Relaxed surfaces of Hf3Se4 (I4132)

Miller indices refer to the conventional cell with roughly a = 10.7 Å. A slab's termination, or an adsorbate's site, needn't be the most stable one. Unless it was free, the lattice is the bulk crystal's, which may come from another functional.

A (110) slab (24 Hf and 32 Se atoms), relaxed in r2SCAN+rVV10 with the first 20 atoms held:
56
Lattice="9.2001 0 0 -3.0667 8.674 0 0 0 30.1165" pbc="T T F"
Hf 6.9 0 13.124
Se 2.3 0 13.18
Hf 3.833 2.12 13.152
Se -0.767 2.249 13.227
Se 2.3 6.425 13.227
Hf -2.3 6.554 13.152
Se 5.367 4.337 13.273
Se 2.3 3.333 15.012
Se -0.767 5.341 15.012
Hf 0.813 1.052 15.058
Se 5.442 1.111 15.105
Hf 0.721 7.622 15.058
Se 5.291 7.563 15.105
Se 5.367 4.337 16.843
Se 2.3 0 16.936
Se 8.358 2.142 16.89
Se 2.376 6.532 16.89
Hf 3.787 2.152 16.964
Hf 0.767 4.337 16.993
Hf -2.254 6.522 16.964
Se 2.791 3.006 7.187
Se 5.28 7.29 7.349
Hf 3.819 5.152 7.999
Se 5.84 4.042 9.094
Se -0.789 8.549 9.342
Se 8.376 1.946 9.384
Se 2.108 6.403 9.409
Hf 3.705 2.359 9.534
Hf 4.124 8.325 9.491
Hf 6.631 6.58 9.605
Hf 3.921 4.932 10.985
Se 5.251 0.801 11.072
Se -0.85 5.193 11.228
Hf 0.516 0.719 11.282
Hf 6.695 3.026 11.363
Se 2.029 3.106 11.361
Hf 0.537 7.351 11.441
Se 5.084 7.223 11.522
Se -1.018 5.032 18.595
Hf 0.618 0.788 18.676
Se 5.319 0.779 18.755
Hf 3.688 5.152 18.754
Hf 0.506 7.232 18.834
Se 5.179 7.435 18.888
Se 2.072 3.049 19.045
Hf 6.409 3.172 19.132
Hf -2.14 6.277 20.512
Hf 4.056 2.111 20.582
Hf 0.341 4.494 20.625
Se 8.401 1.954 20.707
Se 2.11 6.377 20.733
Se -0.877 8.612 20.774
Se 4.93 4.685 21.023
Hf 6.652 3.149 22.118
Se -1.021 5.24 22.768
Se 4.97 1.465 22.93

A (100) slab (24 Hf and 32 Se atoms), relaxed in r2SCAN+rVV10 with the first 28 atoms held:
56
Lattice="10.6234 0 0 0 10.6234 0 0 0 23.0987" pbc="T T F"
Se 6.705 1.328 10.156
Se 1.262 1.394 10.221
Se 9.361 3.918 10.221
Se 3.918 3.984 10.156
Se 6.64 6.64 10.221
Hf 9.256 6.64 10.182
Hf 4.024 6.679 10.221
Hf 1.368 9.295 10.182
Se 3.984 9.295 10.221
Hf 6.6 9.256 10.221
Hf 3.984 1.288 10.261
Hf 6.64 4.024 10.261
Se 1.328 6.574 10.287
Se 9.295 9.361 10.287
Se 9.295 1.262 12.812
Se 1.328 4.049 12.812
Hf 6.64 6.6 12.837
Hf 3.984 9.335 12.837
Hf 1.368 1.328 12.917
Se 3.984 1.328 12.877
Hf 6.6 1.368 12.877
Hf 4.024 3.944 12.877
Se 6.64 3.984 12.877
Hf 9.256 3.984 12.917
Se 3.918 6.64 12.943
Se 9.361 6.705 12.877
Se 1.262 9.23 12.877
Se 6.705 9.295 12.943
Se 9.376 1.365 7.135
Se 1.247 3.947 7.135
Se 9.335 6.753 7.161
Se 1.288 9.182 7.161
Se 4.027 6.579 7.352
Se 6.596 9.356 7.352
Se 3.918 1.29 7.516
Se 6.705 4.022 7.516
Hf 1.283 1.128 7.767
Hf 9.34 4.183 7.767
Hf 1.334 6.571 7.775
Hf 6.77 6.682 7.782
Hf 3.853 9.253 7.782
Hf 9.289 9.364 7.775
Hf 9.289 1.26 15.324
Hf 3.853 1.371 15.317
Hf 6.77 3.941 15.317
Hf 1.334 4.052 15.324
Hf 9.34 6.44 15.331
Hf 1.283 9.495 15.331
Se 6.705 6.601 15.582
Se 3.918 9.334 15.582
Se 6.596 1.267 15.747
Se 4.027 4.044 15.747
Se 1.288 1.442 15.938
Se 9.335 3.87 15.938
Se 1.247 6.677 15.964
Se 9.376 9.258 15.964

A (310) slab (48 Hf and 64 Se atoms), relaxed in r2SCAN+rVV10 with the first 48 atoms held:
112
Lattice="10.6234 0 0 -5.3117 16.7971 0 0 0 28.5621" pbc="T T F"
Se 3.918 2.457 11.741
Hf 6.64 2.57 11.736
Se 9.361 2.499 11.824
Se 3.984 10.835 11.803
Se -1.328 10.918 11.761
Hf 6.679 10.956 11.774
Se 1.328 4.998 12.518
Hf 4.024 5.027 12.639
Se 6.64 5.039 12.601
Hf -1.368 5.077 12.614
Se -3.984 13.438 12.601
Hf -1.368 13.4 12.589
Hf 4.024 13.45 12.564
Se 1.328 13.479 12.684
Hf 6.679 7.521 13.429
Se -1.328 7.559 13.441
Se 3.984 7.642 13.4
Se -1.262 15.978 13.379
Hf 1.288 7.546 13.479
Hf -3.984 15.907 13.466
Se 3.918 16.019 13.462
Se 1.262 1.7 14.219
Hf -1.328 10.053 14.231
Se 6.705 1.617 14.26
Hf 3.984 1.705 14.331
Se 1.394 10.14 14.302
Se 6.574 10.057 14.343
Hf 1.368 4.237 15.133
Se 3.984 4.199 15.121
Hf 6.6 4.212 15.083
Se 3.918 12.536 15.1
Hf -3.984 12.648 15.096
Se 9.295 4.116 15.162
Se -1.262 12.577 15.183
Hf -1.288 6.731 15.923
Hf 3.944 6.681 15.948
Se 1.328 15.076 15.878
Se 1.328 6.719 15.961
Se 6.64 6.76 16.044
Se -3.984 15.117 15.961
Hf 4.024 15.105 15.999
Hf -1.368 15.155 15.973
Se 4.049 9.259 16.738
Hf 1.368 0.802 16.788
Se 3.984 0.84 16.801
Se 9.295 0.923 16.759
Hf 1.328 9.188 16.826
Se -1.394 9.301 16.821
Se 9.449 1.609 6.956
Se -4.101 15.242 7.546
Se 1.538 15.382 7.474
Se 1.264 12.155 7.856
Hf 4.037 16.029 7.908
Se 4.021 1.02 8.125
Se 3.778 9.358 8.117
Se -1.248 9.212 8.346
Hf 1.166 0.911 8.623
Hf 6.815 0.858 8.697
Hf 1.336 9.655 8.744
Se 1.347 3.515 9.015
Se 6.672 3.501 8.997
Se 6.676 11.751 9.18
Hf 9.36 2.902 9.263
Hf 3.507 11.618 9.328
Hf -0.893 11.712 9.343
Hf 3.931 3.241 9.387
Se -1.338 5.82 9.924
Se 4.009 5.867 9.986
Hf 1.288 13.907 9.994
Se 3.973 14.241 9.981
Se -1.304 14.322 9.964
Hf -3.936 14.235 10.083
Hf 6.618 5.837 10.288
Hf 9.309 0.137 10.693
Se 6.578 8.434 10.804
Hf -1.328 8.377 10.871
Se 1.421 0.025 11.007
Se 1.367 8.278 10.951
Se 1.282 16.726 11.055
Hf 1.348 11.044 11.464
Hf 6.66 0.713 17.098
Se 1.282 11.829 17.507
Se 6.679 3.48 17.611
Se 6.733 11.733 17.555
Hf 3.983 3.381 17.691
Se 1.266 3.324 17.758
Hf 3.997 11.621 17.869
Hf 1.306 5.921 18.274
Hf -3.936 14.32 18.479
Se -1.303 5.891 18.576
Se 3.973 5.938 18.639
Se -1.304 14.233 18.598
Se 3.973 14.314 18.581
Hf 1.288 14.648 18.568
Hf 4.418 0.046 19.22
Hf 8.819 0.14 19.234
Hf -1.381 8.517 19.175
Hf 4.049 8.856 19.299
Se 1.364 0.007 19.382
Se 6.659 8.243 19.547
Se 1.361 8.257 19.565
Hf 6.648 2.103 19.818
Hf 6.478 10.847 19.939
Hf 1.503 10.9 19.865
Se 4.063 2.546 20.216
Se 9.09 2.4 20.445
Se -1.291 10.738 20.437
Hf 4.037 12.526 20.654
Se 1.264 16.4 20.706
Se -4.101 13.313 21.016
Se 1.538 13.173 21.088
Se 4.138 10.149 21.606

A (310) slab (36 Hf and 48 Se atoms), relaxed in RPBE with the first 34 atoms held:
84
Lattice="10.8203 0 0 -5.4101 17.1083 0 0 0 25.3585" pbc="T T F"
Se 6.713 8.57 10.922
Hf 4.058 17.076 10.903
Se 1.402 0.047 10.984
Se 1.402 8.507 10.953
Hf -1.353 8.587 11.033
Se 1.303 17.093 11.015
Se 4.008 2.52 11.808
Hf 6.763 2.631 11.791
Se -1.353 11.12 11.824
Hf 1.301 11.137 11.775
Hf 6.814 11.169 11.84
Se 9.517 2.551 11.871
Se 4.058 11.058 11.855
Se 1.353 5.101 12.617
Hf 4.109 13.703 12.63
Hf 4.109 5.116 12.728
Se 6.763 5.132 12.679
Hf -1.404 5.181 12.695
Hf -1.404 13.638 12.663
Se -4.058 13.687 12.679
Se 1.353 13.718 12.742
Hf 6.814 7.65 13.518
Se -1.353 7.699 13.535
Se 4.058 7.761 13.503
Se -1.303 16.268 13.488
Hf 1.301 7.682 13.583
Hf -4.058 16.188 13.567
Se 4.008 16.3 13.55
Se 1.303 1.726 14.343
Hf -1.353 10.232 14.325
Se 6.812 1.664 14.374
Se 6.713 10.249 14.437
Se 1.402 10.312 14.406
Hf 4.058 1.743 14.455
Se -0.388 1.737 6.789
Se 1.714 15.973 7.241
Se -4.258 15.574 7.614
Se 4.15 1.222 7.868
Se 1.127 12.546 7.939
Hf 4.119 16.676 7.911
Se 3.666 9.762 7.953
Se -1.313 9.489 8.433
Hf 1.587 1.002 8.537
Hf 6.735 0.989 8.713
Hf 1.269 10.019 8.83
Se 7.004 3.61 8.996
Hf 9.623 2.739 9.201
Se 1.461 3.537 9.202
Se 6.809 12.005 9.207
Hf 3.48 11.919 9.409
Hf -1.097 12.028 9.438
Hf 4.214 3.377 9.47
Se 3.994 14.528 9.928
Se -1.348 6.002 10.027
Se 4.121 5.995 10.019
Se -1.356 14.691 10.044
Hf 1.27 14.17 10.126
Hf -4.04 14.515 10.177
Hf 6.765 5.942 10.348
Hf -4.055 12.877 15.01
Hf 6.78 4.304 15.181
Hf 1.27 4.65 15.232
Se 9.464 4.128 15.315
Se -1.348 12.817 15.331
Se 4.121 12.824 15.339
Se 3.994 4.291 15.43
Hf -1.097 6.791 15.92
Hf 3.48 6.901 15.95
Hf 4.214 15.442 15.889
Se 6.809 6.814 16.152
Se 1.461 15.282 16.157
Hf -1.198 16.08 16.157
Se -3.816 15.209 16.362
Hf 1.269 8.8 16.528
Hf 1.325 0.722 16.645
Hf 6.997 0.709 16.821
Se -1.313 9.33 16.925
Hf 4.119 2.143 17.448
Se 1.127 6.273 17.419
Se 3.666 9.057 17.406
Se 9.56 0.488 17.491
Se 6.562 3.245 17.744
Se 1.714 2.846 18.117
Se -0.388 17.082 18.57

A (310) slab with H added as an adsorbate (1 H, 36 Hf and 48 Se atoms), relaxed in RPBE with the first 46 atoms held:
85
Lattice="10.8203 0 0 -5.4101 17.1083 0 0 0 25.3585" pbc="T T F"
Se -0.388 1.737 5.539
Se 1.714 15.973 5.991
Se -4.258 15.574 6.364
Se 4.15 1.222 6.618
Se 3.666 9.762 6.703
Se 1.127 12.546 6.689
Hf 4.119 16.676 6.661
Se -1.313 9.489 7.183
Hf 1.587 1.002 7.287
Hf 6.735 0.989 7.463
Hf 1.269 10.019 7.58
Se 7.004 3.61 7.746
Hf 9.623 2.739 7.951
Se 1.461 3.537 7.952
Se 6.809 12.005 7.957
Hf 4.214 3.377 8.22
Hf 3.48 11.919 8.159
Hf -1.097 12.028 8.188
Se 3.994 14.528 8.678
Se -1.348 6.002 8.777
Se 4.121 5.995 8.769
Se -1.356 14.691 8.794
Hf 1.27 14.17 8.876
Hf -4.04 14.515 8.927
Hf 6.765 5.942 9.098
Se 1.402 0.047 9.734
Se 1.402 8.507 9.703
Se 6.713 8.57 9.672
Hf 4.058 17.076 9.653
Hf -1.353 8.587 9.783
Se 1.303 17.093 9.765
Hf 6.763 2.631 10.541
Hf 1.301 11.137 10.525
Se 4.008 2.52 10.558
Se 9.517 2.551 10.621
Se -1.353 11.12 10.574
Se 4.058 11.058 10.605
Hf 6.814 11.169 10.59
Se 1.353 5.101 11.367
Se 6.763 5.132 11.429
Hf -1.404 5.181 11.445
Hf -1.404 13.638 11.413
Se -4.058 13.687 11.429
Hf 4.109 13.703 11.38
Hf 4.109 5.116 11.478
Se 1.353 13.718 11.492
Se 4.035 7.759 12.21
Se 4.007 16.324 12.191
Hf 6.68 7.584 12.313
Se -1.389 7.77 12.314
Se -1.314 16.179 12.327
Hf 1.366 7.537 12.606
Hf -4.07 16.174 12.616
Se 1.323 1.827 12.873
Se 6.806 1.725 13.049
Se 1.434 10.334 13.145
Hf 4.034 1.57 13.198
Se 6.788 10.242 13.228
Hf -1.256 10.403 13.214
Hf 6.702 12.926 13.789
Hf 6.79 4.364 13.918
Hf 1.308 4.631 14.048
Se 4.033 4.211 14.131
Se 9.475 4.239 14.098
Se 4.073 12.837 14.057
Se -1.369 12.904 14.136
Hf 4.263 15.471 14.551
Hf -0.875 6.865 14.726
Hf 3.594 6.9 14.73
Se 6.737 6.833 14.93
Se 1.452 15.34 14.865
Hf -1.324 16.077 15.033
Hf 1.317 0.767 15.224
Se -3.887 15.112 15.34
Hf 1.388 8.9 15.351
Hf 7.032 0.741 15.49
Se -1.218 9.403 15.742
Se 3.833 9.112 16.098
H 2.953 0.282 16.154
Se 9.571 0.54 16.151
Hf 4.065 2.065 16.18
Se 1.295 6.342 16.24
Se 6.496 3.235 16.449
Se 1.65 2.999 16.618
Se -0.193 17.088 17.349

A (310) slab with H added as an adsorbate (1 H, 36 Hf and 48 Se atoms), relaxed in RPBE with the first 46 atoms held:
85
Lattice="10.8203 0 0 -5.4101 17.1083 0 0 0 25.3585" pbc="T T F"
Se -0.388 1.737 5.539
Se 1.714 15.973 5.991
Se -4.258 15.574 6.364
Se 4.15 1.222 6.618
Se 3.666 9.762 6.703
Se 1.127 12.546 6.689
Hf 4.119 16.676 6.661
Se -1.313 9.489 7.183
Hf 1.587 1.002 7.287
Hf 6.735 0.989 7.463
Hf 1.269 10.019 7.58
Se 7.004 3.61 7.746
Hf 9.623 2.739 7.951
Se 1.461 3.537 7.952
Se 6.809 12.005 7.957
Hf 4.214 3.377 8.22
Hf 3.48 11.919 8.159
Hf -1.097 12.028 8.188
Se 3.994 14.528 8.678
Se -1.348 6.002 8.777
Se 4.121 5.995 8.769
Se -1.356 14.691 8.794
Hf 1.27 14.17 8.876
Hf -4.04 14.515 8.927
Hf 6.765 5.942 9.098
Se 1.402 0.047 9.734
Se 1.402 8.507 9.703
Se 6.713 8.57 9.672
Hf 4.058 17.076 9.653
Hf -1.353 8.587 9.783
Se 1.303 17.093 9.765
Hf 6.763 2.631 10.541
Hf 1.301 11.137 10.525
Se 4.008 2.52 10.558
Se 9.517 2.551 10.621
Se -1.353 11.12 10.574
Se 4.058 11.058 10.605
Hf 6.814 11.169 10.59
Se 1.353 5.101 11.367
Se 6.763 5.132 11.429
Hf -1.404 5.181 11.445
Hf -1.404 13.638 11.413
Se -4.058 13.687 11.429
Hf 4.109 13.703 11.38
Hf 4.109 5.116 11.478
Se 1.353 13.718 11.492
Se 4.021 7.763 12.203
Se -1.369 16.208 12.227
Se 3.97 16.316 12.192
Hf 6.652 7.584 12.316
Se -1.414 7.789 12.322
Hf 1.352 7.548 12.6
Hf -4.128 16.152 12.604
Se 1.327 1.791 12.896
Se 6.775 1.722 13.058
Se 1.44 10.353 13.133
Se 6.806 10.286 13.227
Hf -1.252 10.443 13.206
Hf 4.007 1.513 13.283
Hf -4.091 13.029 13.826
Hf 6.712 4.338 13.924
Se 3.987 4.197 14.121
Se 9.43 4.286 14.104
Hf 1.279 4.659 14.071
Se 4.109 12.829 14.064
Se -1.337 12.947 14.166
Hf 4.311 15.457 14.552
Hf -0.872 6.903 14.736
Hf 3.596 6.911 14.731
Se 1.495 15.291 14.772
Se 6.688 6.826 14.928
Hf -1.145 15.857 14.877
Hf 1.241 0.819 15.296
Hf 1.394 8.942 15.342
Se -3.81 15.209 15.367
Hf 6.95 0.709 15.503
Se -1.215 9.443 15.74
Se 3.839 9.134 16.086
Se 9.503 0.482 16.195
Hf 3.922 1.946 16.234
Se 1.292 6.404 16.243
Se 1.538 3.143 16.519
Se 6.398 3.162 16.461
H 2.596 0.518 16.614
Se -0.312 16.922 17.268

A (310) slab with H added as an adsorbate (1 H, 36 Hf and 48 Se atoms), relaxed in RPBE with the first 46 atoms held:
85
Lattice="10.8203 0 0 -5.4101 17.1083 0 0 0 25.3585" pbc="T T F"
Se -0.388 1.737 5.539
Se 1.714 15.973 5.991
Se -4.258 15.574 6.364
Se 4.15 1.222 6.618
Se 3.666 9.762 6.703
Se 1.127 12.546 6.689
Hf 4.119 16.676 6.661
Se -1.313 9.489 7.183
Hf 1.587 1.002 7.287
Hf 6.735 0.989 7.463
Hf 1.269 10.019 7.58
Se 7.004 3.61 7.746
Hf 9.623 2.739 7.951
Se 1.461 3.537 7.952
Se 6.809 12.005 7.957
Hf 4.214 3.377 8.22
Hf 3.48 11.919 8.159
Hf -1.097 12.028 8.188
Se 3.994 14.528 8.678
Se -1.348 6.002 8.777
Se 4.121 5.995 8.769
Se -1.356 14.691 8.794
Hf 1.27 14.17 8.876
Hf -4.04 14.515 8.927
Hf 6.765 5.942 9.098
Se 1.402 0.047 9.734
Se 1.402 8.507 9.703
Se 6.713 8.57 9.672
Hf 4.058 17.076 9.653
Hf -1.353 8.587 9.783
Se 1.303 17.093 9.765
Hf 6.763 2.631 10.541
Hf 1.301 11.137 10.525
Se 4.008 2.52 10.558
Se 9.517 2.551 10.621
Se -1.353 11.12 10.574
Se 4.058 11.058 10.605
Hf 6.814 11.169 10.59
Se 1.353 5.101 11.367
Se 6.763 5.132 11.429
Hf -1.404 5.181 11.445
Hf -1.404 13.638 11.413
Se -4.058 13.687 11.429
Hf 4.109 13.703 11.38
Hf 4.109 5.116 11.478
Se 1.353 13.718 11.492
Se 4.037 7.754 12.224
Se -1.35 16.214 12.211
Se 3.974 16.318 12.187
Hf 6.683 7.574 12.315
Se -1.392 7.785 12.314
Hf -4.106 16.191 12.546
Hf 1.361 7.531 12.607
Se 1.307 1.829 12.872
Se 6.802 1.712 13.049
Se 1.44 10.322 13.142
Se 6.812 10.25 13.198
Hf -1.246 10.433 13.229
Hf 4.047 1.533 13.256
Hf 6.78 4.342 13.917
Hf 1.297 4.645 14.04
Se 4.049 12.86 14.03
Hf 6.699 12.934 13.993
Se 4.021 4.216 14.12
Se 9.47 4.228 14.092
Se -1.322 12.939 14.12
Hf 4.258 15.487 14.553
Hf -0.9 6.863 14.72
Hf 3.573 6.898 14.745
Se 6.751 6.822 14.927
Se 1.45 15.296 14.884
Hf -1.243 15.964 14.876
Hf 1.275 0.817 15.211
Se -3.877 15.295 15.276
Hf 1.373 8.89 15.354
Hf 6.921 0.72 15.482
Se -1.227 9.41 15.736
H 6.761 12.312 15.732
Se 9.507 0.589 16.086
Se 3.815 9.099 16.111
Hf 4.084 2.123 16.18
Se 1.266 6.329 16.243
Se 6.518 3.232 16.467
Se 1.659 2.948 16.705
Se -0.481 17.044 17.271

A (310) slab (36 Hf and 48 Se atoms), relaxed in RPBE with the first 46 atoms held:
84
Lattice="10.8203 0 0 -5.4101 17.1083 0 0 0 25.3585" pbc="T T F"
Se -0.388 1.737 5.539
Se 1.714 15.973 5.991
Se -4.258 15.574 6.364
Se 4.15 1.222 6.618
Se 3.666 9.762 6.703
Se 1.127 12.546 6.689
Hf 4.119 16.676 6.661
Se -1.313 9.489 7.183
Hf 1.587 1.002 7.287
Hf 6.735 0.989 7.463
Hf 1.269 10.019 7.58
Se 7.004 3.61 7.746
Hf 9.623 2.739 7.951
Se 1.461 3.537 7.952
Se 6.809 12.005 7.957
Hf 4.214 3.377 8.22
Hf 3.48 11.919 8.159
Hf -1.097 12.028 8.188
Se 3.994 14.528 8.678
Se -1.348 6.002 8.777
Se 4.121 5.995 8.769
Se -1.356 14.691 8.794
Hf 1.27 14.17 8.876
Hf -4.04 14.515 8.927
Hf 6.765 5.942 9.098
Se 1.402 0.047 9.734
Se 1.402 8.507 9.703
Se 6.713 8.57 9.672
Hf 4.058 17.076 9.653
Hf -1.353 8.587 9.783
Se 1.303 17.093 9.765
Hf 6.763 2.631 10.541
Hf 1.301 11.137 10.525
Se 4.008 2.52 10.558
Se 9.517 2.551 10.621
Se -1.353 11.12 10.574
Se 4.058 11.058 10.605
Hf 6.814 11.169 10.59
Se 1.353 5.101 11.367
Se 6.763 5.132 11.429
Hf -1.404 5.181 11.445
Hf -1.404 13.638 11.413
Se -4.058 13.687 11.429
Hf 4.109 13.703 11.38
Hf 4.109 5.116 11.478
Se 1.353 13.718 11.492
Se 4.035 7.758 12.215
Se -1.346 16.212 12.207
Se 3.99 16.317 12.195
Hf 6.679 7.587 12.312
Se -1.393 7.785 12.319
Hf 1.363 7.538 12.606
Hf -4.101 16.168 12.602
Se 1.31 1.816 12.909
Se 6.807 1.716 13.05
Se 1.435 10.337 13.148
Se 6.798 10.283 13.232
Hf -1.256 10.429 13.215
Hf 4.048 1.525 13.263
Hf -4.091 13.021 13.823
Hf 6.773 4.343 13.92
Hf 1.301 4.649 14.037
Se 4.017 4.208 14.122
Se 9.469 4.241 14.094
Se 4.103 12.847 14.068
Se -1.347 12.943 14.163
Hf 4.291 15.485 14.564
Hf -0.883 6.866 14.727
Hf 3.591 6.899 14.738
Se 6.737 6.824 14.926
Se 1.465 15.29 14.874
Hf -1.236 15.948 14.867
Hf 1.289 0.779 15.242
Se -3.857 15.234 15.346
Hf 1.385 8.893 15.352
Hf 6.934 0.709 15.479
Se -1.218 9.41 15.74
Se 9.515 0.579 16.106
Se 3.828 9.109 16.104
Hf 4.102 2.113 16.189
Se 1.287 6.331 16.243
Se 6.531 3.226 16.467
Se 1.676 2.927 16.72
Se -0.464 17.027 17.268
